Relaxed surfaces of CsSc21Te32 (C2/m)

Miller indices refer to the conventional cell with roughly a = 14.3 Å, b = 16.5 Å, c = 16.0 Å, beta = 107.4°. A slab's termination, or an adsorbate's site, needn't be the most stable one. Unless it was free, the lattice is the bulk crystal's, which may come from another functional.

A (241) slab (4 Cs, 84 Sc and 128 Te atoms), relaxed in r2SCAN+rVV10 with the first 75 atoms held:
216
Lattice="17.8728 0 0 6.8049 31.1378 0 0 0 29.6196" pbc="T T F"
Te 8.649 0.979 12.708
Te 7.293 4.854 12.695
Te 5.853 8.758 12.723
Te 4.498 12.66 12.743
Te 20.958 16.533 12.698
Te 19.58 20.443 12.691
Te 18.213 24.31 12.685
Te 16.812 28.229 12.694
Sc 3.308 10.121 13.139
Sc 6.046 2.36 13.19
Sc 15.651 25.549 13.206
Sc 14.251 29.523 13.198
Sc 18.389 17.787 13.256
Te 3.484 3.599 13.71
Te 2.117 7.465 13.704
Te 18.612 11.375 13.698
Te 17.199 15.248 13.652
Te 15.844 19.15 13.672
Te 14.405 23.055 13.7
Te 13.049 26.93 13.687
Te 11.69 30.817 13.702
Sc 14.546 16.454 14.048
Sc 18.546 4.808 14.06
Sc 17.286 8.709 14.149
Sc 15.863 12.634 14.128
Sc 13.109 20.408 14.106
Sc 11.697 24.231 14.139
Sc 10.229 28.175 14.089
Sc 2.106 0.965 14.223
Te 13.388 13.906 14.642
Te 9.226 25.598 14.631
Te 17.503 2.264 14.674
Te 16.128 6.137 14.655
Te 12.113 17.809 14.674
Te 10.631 21.681 14.687
Te 7.828 29.495 14.688
Te 14.835 10.06 14.753
Cs 8.507 18.606 14.867
Te 9.186 7.716 15.046
Te 6.384 15.531 15.047
Te 20.052 27.151 14.981
Te 10.58 3.81 15.06
Te 7.788 11.614 15.103
Te 4.901 19.403 15.059
Te 21.499 23.305 15.091
Te 18.759 31.074 15.079
Sc 8.103 5.109 15.51
Sc 6.785 9.037 15.645
Sc 5.317 12.98 15.595
Sc 3.906 16.803 15.628
Sc 19.025 24.577 15.605
Sc 17.601 28.502 15.584
Sc 9.536 1.265 15.673
Sc 20.341 20.757 15.686
Te 6.726 2.475 16.024
Te 5.324 6.394 16.032
Te 3.966 10.282 16.046
Te 20.483 14.156 16.033
Te 16.275 25.836 16.036
Te 14.897 29.746 16.029
Te 19.043 18.061 16.061
Te 17.688 21.963 16.081
Sc 4.164 3.714 16.544
Sc 2.763 7.688 16.536
Sc 19.236 11.663 16.528
Sc 16.498 19.424 16.477
Sc 13.706 27.09 16.595
Te 2.917 1.22 17.039
Te 1.561 5.095 17.026
Te 18.076 8.982 17.04
Te 16.674 12.901 17.048
Te 15.307 16.768 17.043
Te 13.929 20.678 17.036
Te 12.516 24.551 16.991
Te 11.161 28.453 17.011
Te 8.204 16.031 7.64
Te 5.268 23.87 7.558
Te 13.78 0.614 7.74
Te 10.946 8.349 7.687
Te 6.887 19.971 7.709
Te 22.259 28.002 8.014
Te 12.741 4.597 8.187
Te 9.993 12.313 8.194
Sc 6.263 17.526 8.821
Sc 4.943 21.474 8.847
Sc 21.448 25.568 8.931
Sc 20.033 29.324 8.901
Sc 11.825 2.133 9.023
Sc 10.489 5.958 8.955
Sc 9.015 9.873 9.025
Sc 7.741 13.655 8.953
Te 21.254 18.843 9.247
Te 9.117 3.319 9.348
Te 6.314 11.05 9.333
Te 18.675 26.598 9.287
Te 7.688 7.166 9.437
Te 4.856 14.927 9.372
Te 20.022 22.774 9.366
Te 17.283 30.562 9.424
Te 18.755 13.792 9.707
Te 3.765 6.018 9.755
Te 16.205 21.456 9.76
Sc 8.142 0.804 9.957
Sc 5.33 8.493 9.986
Sc 20.357 16.157 9.995
Sc 18.889 20.288 10.028
Sc 17.576 24.118 9.993
Te 5.443 2.032 10.309
Te 2.669 9.891 10.336
Te 17.694 17.637 10.313
Te 14.975 25.38 10.332
Te 13.571 29.317 10.316
Cs 13.154 9.345 10.604
Cs 15.964 1.528 10.717
Sc 2.949 3.499 10.943
Sc 19.393 7.277 10.929
Sc 18.015 11.245 10.947
Sc 16.481 14.979 10.947
Sc 12.358 26.706 10.948
Sc 15.106 18.96 10.964
Sc 13.767 22.818 10.994
Sc 11.025 30.609 10.988
Te 1.775 0.879 11.249
Te 18.212 4.683 11.247
Te 16.875 8.624 11.214
Te 13.992 16.372 11.181
Te 11.263 24.129 11.199
Te 9.867 27.998 11.219
Te 15.405 12.396 11.306
Te 12.62 20.221 11.275
Te 6.859 17.868 11.591
Te 5.552 21.741 11.639
Te 11.113 6.262 11.737
Te 8.305 14.003 11.726
Te 22.079 25.659 11.721
Te 20.673 29.53 11.691
Te 12.461 2.347 11.82
Te 9.67 10.12 11.813
Sc 5.841 15.253 12.146
Sc 19.598 26.949 12.133
Sc 10.002 3.743 12.22
Sc 8.61 7.535 12.194
Sc 7.176 11.447 12.234
Sc 4.434 19.193 12.179
Sc 21.044 23.106 12.233
Sc 18.267 30.888 12.2
Sc 18.099 2.34 17.501
Sc 16.607 6.328 17.491
Sc 13.843 14.117 17.492
Sc 12.579 18.023 17.549
Sc 9.846 25.759 17.496
Sc 8.407 29.673 17.534
Sc 15.291 10.281 17.565
Sc 11.171 21.958 17.583
Te 7.351 27.089 17.906
Te 15.617 3.743 17.96
Te 12.809 11.557 18.038
Te 8.709 23.208 18.015
Te 23.784 30.975 18.027
Te 14.222 7.688 18.099
Te 11.462 15.47 18.099
Te 10.154 19.342 18.143
Te 19.469 24.81 18.436
Te 9.925 1.389 18.476
Te 8.488 5.184 18.481
Te 7.124 9.21 18.531
Te 5.758 13.089 18.539
Te 4.394 16.997 18.465
Te 17.999 28.579 18.539
Te 20.897 20.858 18.557
Sc 6.054 6.571 18.735
Sc 3.261 14.4 18.734
Sc 7.361 2.562 18.775
Sc 4.644 10.525 18.775
Sc 19.79 18.281 18.759
Sc 18.397 22.234 18.787
Sc 16.864 25.967 18.788
Cs 21.705 27.87 18.841
Sc 15.506 29.965 18.802
Te 4.834 3.996 19.432
Te 3.454 7.879 19.44
Te 19.914 11.84 19.417
Te 17.193 19.573 19.429
Te 14.339 27.335 19.391
Sc 2.301 5.232 19.72
Sc 17.368 13.183 19.711
Sc 15.988 16.94 19.705
Sc 14.53 21.056 19.737
Sc 11.698 28.725 19.743
Te 6.441 0.064 19.97
Te 18.691 15.785 19.98
Te 16.124 23.416 20.036
Te 9.307 30.032 20.318
Te 1.198 2.735 20.367
Te 17.745 6.774 20.359
Te 16.238 10.705 20.445
Te 14.872 14.438 20.377
Te 12.156 22.283 20.365
Te 10.687 26.177 20.398
Te 13.625 18.367 20.487
Sc 16.441 3.737 20.643
Sc 7.965 27.327 20.696
Sc 17.634 0.055 20.803
Sc 14.932 8.205 20.765
Sc 13.426 11.685 20.819
Sc 9.281 23.551 20.787
Sc 12.07 15.735 20.886
Sc 10.746 19.69 20.912
Te 7.044 24.897 21.585
Te 15.465 1.522 21.792
Te 12.715 9.207 21.868
Te 23.776 28.807 21.918
Te 10.14 17.237 22.035
Te 11.68 13.318 22.148
Te 8.789 21.168 22.077
Te 15.887 5.976 22.347
